Relaxed crystal structures

Nb4W5 (Im-3m), relaxed in r2SCAN:
{"group": "Im-3m", "cell": {"a": 9.656}, "sites": [["Nb", "24h", 0, 0.3325, 0.3325], ["W", "2a", 0, 0, 0], ["W", "12e", 0.3278, 0, 0], ["W", "16f", 0.1649, 0.1649, 0.1649]]}

WPt (P4/mmm), relaxed in PBEsol:
{"group": "P4/mmm", "cell": {"a": 2.711, "c": 4.107}, "sites": [["Pt", "1a", 0, 0, 0], ["W", "1d", 0.5, 0.5, 0.5]]}

TiW2Al (Fm-3m), relaxed in PBEsol:
{"group": "Fm-3m", "cell": {"a": 6.248}, "sites": [["Al", "4a", 0, 0, 0], ["Ti", "4b", 0.5, 0.5, 0.5], ["W", "8c", 0.25, 0.25, 0.25]]}

W5As4 (I4/m), relaxed in PBEsol:
{"group": "I4/m", "cell": {"a": 9.583, "c": 3.259}, "sites": [["W", "2a", 0, 0, 0], ["W", "8h", 0.2988, 0.378, 0], ["As", "8h", 0.0552, 0.2898, 0]]}

W9As (P4/nmm), relaxed in r2SCAN:
{"group": "P4/nmm", "origin": 2, "cell": {"a": 3.181, "c": 32.376}, "sites": [["W", "2c", 0.25, 0.25, 0.0243], ["W", "2c", 0.25, 0.25, 0.9267], ["W", "2c", 0.25, 0.25, 0.1219], ["W", "2c", 0.25, 0.25, 0.8292], ["W", "2c", 0.25, 0.25, 0.2196], ["W", "2c", 0.25, 0.25, 0.7316], ["W", "2c", 0.25, 0.25, 0.317], ["W", "2c", 0.25, 0.25, 0.6347], ["W", "2c", 0.25, 0.25, 0.4134], ["As", "2c", 0.25, 0.25, 0.5447]]}

W23Re3GeAs (P4mm), relaxed in r2SCAN:
{"group": "P4mm", "cell": {"a": 3.173, "c": 43.724}, "sites": [["Ge", "1a", 0, 0, -0.002], ["W", "1b", 0.5, 0.5, 0.0273], ["W", "1a", 0, 0, 0.0646], ["W", "1b", 0.5, 0.5, 0.1003], ["W", "1a", 0, 0, 0.136], ["W", "1b", 0.5, 0.5, 0.1725], ["W", "1a", 0, 0, 0.208], ["Re", "1b", 0.5, 0.5, 0.2443], ["W", "1a", 0, 0, 0.2799], ["W", "1b", 0.5, 0.5, 0.316], ["W", "1a", 0, 0, 0.3519], ["W", "1b", 0.5, 0.5, 0.3883], ["W", "1a", 0, 0, 0.4242], ["W", "1b", 0.5, 0.5, 0.4602], ["Re", "1a", 0, 0, 0.496], ["W", "1b", 0.5, 0.5, 0.5321], ["W", "1a", 0, 0, 0.5678], ["W", "1b", 0.5, 0.5, 0.604], ["W", "1a", 0, 0, 0.6402], ["W", "1b", 0.5, 0.5, 0.676], ["Re", "1a", 0, 0, 0.7119], ["W", "1b", 0.5, 0.5, 0.748], ["W", "1a", 0, 0, 0.7837], ["W", "1b", 0.5, 0.5, 0.8199], ["W", "1a", 0, 0, 0.856], ["W", "1b", 0.5, 0.5, 0.891], ["W", "1a", 0, 0, 0.9299], ["As", "1b", 0.5, 0.5, 0.9578]]}

W25Re3GeAs (P4mm), relaxed in r2SCAN:
{"group": "P4mm", "cell": {"a": 3.169, "c": 47.131}, "sites": [["Ge", "1a", 0, 0, 0.0005], ["Re", "1b", 0.5, 0.5, 0.029], ["W", "1a", 0, 0, 0.0627], ["W", "1b", 0.5, 0.5, 0.0958], ["W", "1a", 0, 0, 0.1291], ["W", "1b", 0.5, 0.5, 0.163], ["W", "1a", 0, 0, 0.1962], ["W", "1b", 0.5, 0.5, 0.2302], ["W", "1a", 0, 0, 0.2636], ["W", "1b", 0.5, 0.5, 0.297], ["Re", "1a", 0, 0, 0.3302], ["W", "1b", 0.5, 0.5, 0.3638], ["W", "1a", 0, 0, 0.397], ["W", "1b", 0.5, 0.5, 0.4306], ["W", "1a", 0, 0, 0.4642], ["W", "1b", 0.5, 0.5, 0.4978], ["W", "1a", 0, 0, 0.5314], ["W", "1b", 0.5, 0.5, 0.565], ["W", "1a", 0, 0, 0.5983], ["Re", "1b", 0.5, 0.5, 0.6317], ["W", "1a", 0, 0, 0.665], ["W", "1b", 0.5, 0.5, 0.6983], ["W", "1a", 0, 0, 0.7319], ["W", "1b", 0.5, 0.5, 0.7656], ["W", "1a", 0, 0, 0.7991], ["W", "1b", 0.5, 0.5, 0.8328], ["W", "1a", 0, 0, 0.8664], ["W", "1b", 0.5, 0.5, 0.8991], ["W", "1a", 0, 0, 0.935], ["As", "1b", 0.5, 0.5, 0.9602]]}

W25Mo3GeAs (P4mm), relaxed in r2SCAN:
{"group": "P4mm", "cell": {"a": 3.179, "c": 46.953}, "sites": [["Ge", "1a", 0, 0, -0.0006], ["Mo", "1b", 0.5, 0.5, 0.0265], ["W", "1a", 0, 0, 0.0611], ["W", "1b", 0.5, 0.5, 0.0942], ["W", "1a", 0, 0, 0.1276], ["W", "1b", 0.5, 0.5, 0.1615], ["W", "1a", 0, 0, 0.195], ["W", "1b", 0.5, 0.5, 0.2288], ["W", "1a", 0, 0, 0.2624], ["W", "1b", 0.5, 0.5, 0.2962], ["W", "1a", 0, 0, 0.3298], ["W", "1b", 0.5, 0.5, 0.3635], ["W", "1a", 0, 0, 0.3971], ["W", "1b", 0.5, 0.5, 0.4308], ["W", "1a", 0, 0, 0.4645], ["W", "1b", 0.5, 0.5, 0.4981], ["W", "1a", 0, 0, 0.5318], ["W", "1b", 0.5, 0.5, 0.5655], ["W", "1a", 0, 0, 0.5991], ["W", "1b", 0.5, 0.5, 0.6328], ["W", "1a", 0, 0, 0.6665], ["W", "1b", 0.5, 0.5, 0.7002], ["W", "1a", 0, 0, 0.7339], ["W", "1b", 0.5, 0.5, 0.7676], ["W", "1a", 0, 0, 0.8013], ["W", "1b", 0.5, 0.5, 0.8349], ["W", "1a", 0, 0, 0.8687], ["Mo", "1b", 0.5, 0.5, 0.9007], ["Mo", "1a", 0, 0, 0.9373], ["As", "1b", 0.5, 0.5, 0.9625]]}

W24Mo3TcGeAs (P4mm), relaxed in r2SCAN:
{"group": "P4mm", "cell": {"a": 3.174, "c": 47.031}, "sites": [["Ge", "1a", 0, 0, -0.0002], ["Tc", "1b", 0.5, 0.5, 0.0274], ["W", "1a", 0, 0, 0.0617], ["W", "1b", 0.5, 0.5, 0.0943], ["W", "1a", 0, 0, 0.1278], ["W", "1b", 0.5, 0.5, 0.1617], ["W", "1a", 0, 0, 0.1951], ["W", "1b", 0.5, 0.5, 0.229], ["W", "1a", 0, 0, 0.2624], ["W", "1b", 0.5, 0.5, 0.2963], ["W", "1a", 0, 0, 0.3298], ["W", "1b", 0.5, 0.5, 0.3636], ["W", "1a", 0, 0, 0.3971], ["W", "1b", 0.5, 0.5, 0.4308], ["W", "1a", 0, 0, 0.4644], ["W", "1b", 0.5, 0.5, 0.4981], ["W", "1a", 0, 0, 0.5317], ["W", "1b", 0.5, 0.5, 0.5654], ["W", "1a", 0, 0, 0.599], ["W", "1b", 0.5, 0.5, 0.6328], ["W", "1a", 0, 0, 0.6664], ["W", "1b", 0.5, 0.5, 0.7001], ["W", "1a", 0, 0, 0.7337], ["W", "1b", 0.5, 0.5, 0.7674], ["W", "1a", 0, 0, 0.801], ["W", "1b", 0.5, 0.5, 0.8347], ["Mo", "1a", 0, 0, 0.8682], ["Mo", "1b", 0.5, 0.5, 0.9001], ["Mo", "1a", 0, 0, 0.9369], ["As", "1b", 0.5, 0.5, 0.9612]]}

TiW3 (Fm-3m), relaxed in PBEsol:
{"group": "Fm-3m", "cell": {"a": 6.284}, "sites": [["Ti", "4a", 0, 0, 0], ["W", "4b", 0.5, 0.5, 0.5], ["W", "8c", 0.25, 0.25, 0.25]]}
